Computed properties of Zr2Nb2BiSb (Cmcm)

This crystal was built from ZrNbSb (I4/mmm; itself a constructed crystal) by replacing 50% of the Sb by Bi in an ordered pattern.

Method
The geometry is from r2SCAN (500 eV cutoff) under symmetry constraints. Values from the hybrid HSE06, PBEsol and the machine-learned potential PET-OMat-S follow a separate relaxation.

Computing times, on virtual CPUs of a shared AMD EPYC server
Method | k-points | One run
r2SCAN | 5×6×6 | 1.7 min on 1 CPU
PBEsol | 5×6×6 | 52 s on 1 CPU
r2SCAN+SOC | 5×6×6 | 63 s on 4 CPUs
HSE06 | 5×6×6 | 72 s on 8 CPUs
PET-OMat-S | n/a | under 1 s on 1 CPU
One run is the wall time to compute the 12-atom cell from scratch, at fixed geometry with those k-points, plus any analysis of its bands, orbitals and charges, which differs between methods.

HSE06 tends to make a metal's bands too wide and its moments too large, so a GGA is often nearer to measurement. The density of states is a broadened average over interpolated bands, and can be 20% or more from the value at the Fermi level itself.

Properties
Property | r2SCAN | HSE06 | PBEsol | PET-OMat-S
Formation energy (eV/atom) | −0.449 | −0.508 | −0.408 | −0.335
Volume per atom (Å³) | 21.82 | 21.44 | 21.18 | 22.06
Bulk modulus (GPa) | 123 | 132 | 129 | 114
Density of states within 0.4 eV of E_F (states/eV per atom) | 0.51 | 0.42 | 0.56 | n/a
Shear modulus (GPa) | 37 | n/a | 34 | 24
Debye temperature from elasticity (K) | 245 | n/a | 234 | 201

It has no band gap in r2SCAN, and the states at the Fermi level are mainly Zr d and Nb d. It has none in HSE06 either.

Stability
At 0 K, PET-OMat-S finds it unstable, with imaginary vibration at the zone centre (down to 54i cm⁻¹). Its r2SCAN energy of mixing from ZrNbSb and ZrNbBi in the I4/mmm structure is +6 meV/atom.

Structure
{"space_group": "Cmcm (No. 63)", "abc_angstrom": [5.91, 15.007, 5.904], "angles": [90, 90, 90], "sites": [["Zr", "4c", 0, 0.5914, 0.25], ["Zr", "4c", 0, 0.0858, 0.75], ["Nb", "8d", 0.25, 0.25, 0], ["Bi", "4c", 0, 0.3922, 0.25], ["Sb", "4c", 0, 0.112, 0.25]]}